Relaxed surfaces of KMgAs (P4/nmm)

Miller indices refer to the conventional cell with roughly a = 4.6 Å, c = 7.7 Å. A slab's termination, or an adsorbate's site, needn't be the most stable one. Unless it was free, the lattice is the bulk crystal's, which may come from another functional.

A (001) slab with CO added as an adsorbate (As4CK4Mg4O), relaxed in r2SCAN+rVV10 with the first 8 atoms held:
14
Lattice="4.5324 4.5324 0 -4.5324 4.5324 0 0 0 21.085" pbc="T T F"
K 1.133 1.133 6.532
K 1.133 5.665 6.532
As -1.133 3.399 7.806
As 3.399 3.399 7.806
Mg -1.133 1.133 9.292
Mg -3.399 3.399 9.292
Mg 1.133 3.399 9.292
Mg -1.133 5.665 9.292
As -3.399 5.661 10.747
As 1.134 5.668 10.779
K 3.403 3.417 12.123
K -1.143 3.423 12.182
C -2.937 5.525 13.556
O 1.247 1.99 14.018

A (001) slab with H2O added as an adsorbate (As4H2K4Mg4O), relaxed in r2SCAN+rVV10 with the first 8 atoms held:
15
Lattice="4.5324 4.5324 0 -4.5324 4.5324 0 0 0 21.085" pbc="T T F"
K 1.133 1.133 6.532
K 1.133 5.665 6.532
As -1.133 3.399 7.806
As 3.399 3.399 7.806
Mg -1.133 1.133 9.292
Mg -3.399 3.399 9.292
Mg 1.133 3.399 9.292
Mg -1.133 5.665 9.292
As 1.133 1.152 10.748
As 1.133 5.656 10.769
K -1.186 3.369 12.134
K -1.08 7.9 12.133
H -3.398 4.932 12.861
O -3.397 4.374 13.703
H -3.41 5.016 14.419

A (001) slab with H2O added as an adsorbate (As4H2K4Mg4O), relaxed in r2SCAN+rVV10 with the first 8 atoms held:
15
Lattice="4.5324 4.5324 0 -4.5324 4.5324 0 0 0 21.085" pbc="T T F"
K 1.133 1.133 6.532
K 1.133 5.665 6.532
As -1.133 3.399 7.806
As 3.399 3.399 7.806
Mg -1.133 1.133 9.292
Mg -3.399 3.399 9.292
Mg 1.133 3.399 9.292
Mg -1.133 5.665 9.292
As 1.133 1.139 10.76
As 1.133 5.66 10.76
K -1.356 3.399 12.172
K -0.914 7.931 12.167
H 1.129 2.624 12.719
H 1.129 4.168 12.716
O 1.13 3.397 13.334
